Relaxed crystal structures

TaV2C3 (P-3m1), relaxed in r2SCAN:
{"group": "P-3m1", "cell": {"a": 3.033, "c": 7.328}, "sites": [["Ta", "1a", 0, 0, 0], ["V", "2d", "1/3", "2/3", 0.6572], ["C", "2d", "1/3", "2/3", 0.1781], ["C", "1b", 0, 0, 0.5]]}

TiV2C3 (P-3m1), relaxed in r2SCAN:
{"group": "P-3m1", "cell": {"a": 2.97, "c": 14.57}, "sites": [["V", "1a", 0, 0, 0], ["C", "2d", "1/3", "2/3", 0.0814], ["Ti", "2d", "1/3", "2/3", 0.8318], ["C", "2c", 0, 0, 0.2563], ["V", "2d", "1/3", "2/3", 0.3377], ["C", "2d", "1/3", "2/3", 0.5814], ["V", "1b", 0, 0, 0.5]]}

V8C7 (Fm-3m), relaxed in r2SCAN:
{"group": "Fm-3m", "cell": {"a": 8.253}, "sites": [["V", "24e", 0.257, 0, 0], ["V", "8c", 0.25, 0.25, 0.25], ["C", "4b", 0.5, 0.5, 0.5], ["C", "24d", 0, 0.25, 0.25]]}

ScV5C6 (C2/m), relaxed in r2SCAN:
{"group": "C2/m", "cell": {"a": 5.166, "b": 8.932, "c": 5.166, "beta": 109.51}, "sites": [["V", "4g", 0, 0.1654, 0], ["Sc", "2b", 0, 0.5, 0], ["V", "2c", 0, 0, 0.5], ["V", "4h", 0, 0.6645, 0.5], ["C", "4i", 0.2405, 0, 0.2553], ["C", "8j", 0.259, 0.3278, 0.26]]}

TiV2C3 (I4/mmm), relaxed in r2SCAN:
{"group": "I4/mmm", "cell": {"a": 2.976, "c": 12.587}, "sites": [["Ti", "2a", 0, 0, 0], ["V", "4e", 0, 0, 0.3327], ["C", "2b", 0, 0, 0.5], ["C", "4e", 0, 0, 0.1692]]}

V2WC3 (P63/mmc), relaxed in PBEsol:
{"group": "P6_3/mmc", "cell": {"a": 2.901, "c": 15.418}, "sites": [["W", "2c", "1/3", "2/3", 0.25], ["V", "4f", "1/3", "2/3", 0.0728], ["C", "4f", "1/3", "2/3", 0.6607], ["C", "2a", 0, 0, 0]]}

V2CP (P63/mmc), relaxed in PBEsol:
{"group": "P6_3/mmc", "cell": {"a": 3.035, "c": 10.811}, "sites": [["V", "4f", "1/3", "2/3", 0.0981], ["P", "2d", "1/3", "2/3", 0.75], ["C", "2a", 0, 0, 0]]}

Ti2V4C5 (R-3m), relaxed in r2SCAN:
{"group": "R-3m", "cell": {"a": 2.964, "c": 42.798}, "sites": [["Ti", "6c", 0, 0, 0.0847], ["V", "6c", 0, 0, 0.3615], ["V", "6c", 0, 0, 0.8073], ["C", "3a", 0, 0, 0], ["C", "6c", 0, 0, 0.722], ["C", "6c", 0, 0, 0.4495]]}

V4Mo2C5 (C2/m), relaxed in PBEsol:
{"group": "C2/m", "cell": {"a": 5.124, "b": 8.959, "c": 5.088, "beta": 108.95}, "sites": [["Mo", "4i", 0.2363, 0, 0.2655], ["V", "8j", 0.2666, 0.3201, 0.2587], ["C", "4g", 0, 0.1731, 0], ["C", "2c", 0, 0, 0.5], ["C", "4h", 0, 0.6689, 0.5]]}

V3BC2 (Cmcm), relaxed in r2SCAN:
{"group": "Cmcm", "cell": {"a": 2.959, "b": 24.93, "c": 2.934}, "sites": [["V", "4c", 0, 0.0477, 0.25], ["V", "4c", 0, 0.2066, 0.25], ["V", "4c", 0, 0.3729, 0.25], ["B", "4c", 0, 0.4802, 0.25], ["C", "4c", 0, 0.1258, 0.25], ["C", "4c", 0, 0.292, 0.25]]}

TiV4C (I4/mmm), relaxed in PBEsol:
{"group": "I4/mmm", "cell": {"a": 3.003, "c": 48.355}, "sites": [["Ti", "2a", 0, 0, 0], ["Ti", "4e", 0, 0, 0.4569], ["C", "2b", 0, 0, 0.5], ["C", "4e", 0, 0, 0.0454], ["V", "4e", 0, 0, 0.0861], ["V", "4e", 0, 0, 0.1442], ["V", "4e", 0, 0, 0.2047], ["V", "4e", 0, 0, 0.2652], ["V", "4e", 0, 0, 0.3251], ["V", "4e", 0, 0, 0.386]]}

TiV4C (P4/nmm), relaxed in r2SCAN:
{"group": "P4/nmm", "origin": 2, "cell": {"a": 3.044, "c": 16.445}, "sites": [["Ti", "2c", 0.25, 0.25, 0.9375], ["C", "2c", 0.25, 0.25, 0.0668], ["V", "2c", 0.25, 0.25, 0.1881], ["V", "2c", 0.25, 0.25, 0.3632], ["V", "2c", 0.25, 0.25, 0.5438], ["V", "2c", 0.25, 0.25, 0.7267]]}

TiV4C (I4/mmm), relaxed in r2SCAN:
{"group": "I4/mmm", "cell": {"a": 3.046, "c": 16.624}, "sites": [["Ti", "2b", 0, 0, 0.5], ["C", "2a", 0, 0, 0], ["V", "4e", 0, 0, 0.1198], ["V", "4e", 0, 0, 0.294]]}

TiV2C3 (P21/m), relaxed in r2SCAN:
{"group": "P2_1/m", "cell": {"a": 5.151, "b": 2.973, "c": 7.266, "beta": 89.99}, "sites": [["Ti", "2e", 0.0842, 0.25, 0.1684], ["V", "2e", 0.747, 0.25, 0.5026], ["V", "2e", 0.4169, 0.25, 0.8279], ["C", "2e", 0.4207, 0.25, 0.336], ["C", "2e", 0.0876, 0.25, 0.6618], ["C", "2e", 0.7408, 0.25, 0.0026]]}

TiV2C3 (P21/m), relaxed in PBEsol:
{"group": "P2_1/m", "cell": {"a": 5.114, "b": 2.951, "c": 7.215, "beta": 89.99}, "sites": [["Ti", "2e", 0.0841, 0.25, 0.1681], ["V", "2e", 0.7475, 0.25, 0.5029], ["V", "2e", 0.417, 0.25, 0.8281], ["C", "2e", 0.4207, 0.25, 0.336], ["C", "2e", 0.0875, 0.25, 0.6616], ["C", "2e", 0.7406, 0.25, 0.0027]]}
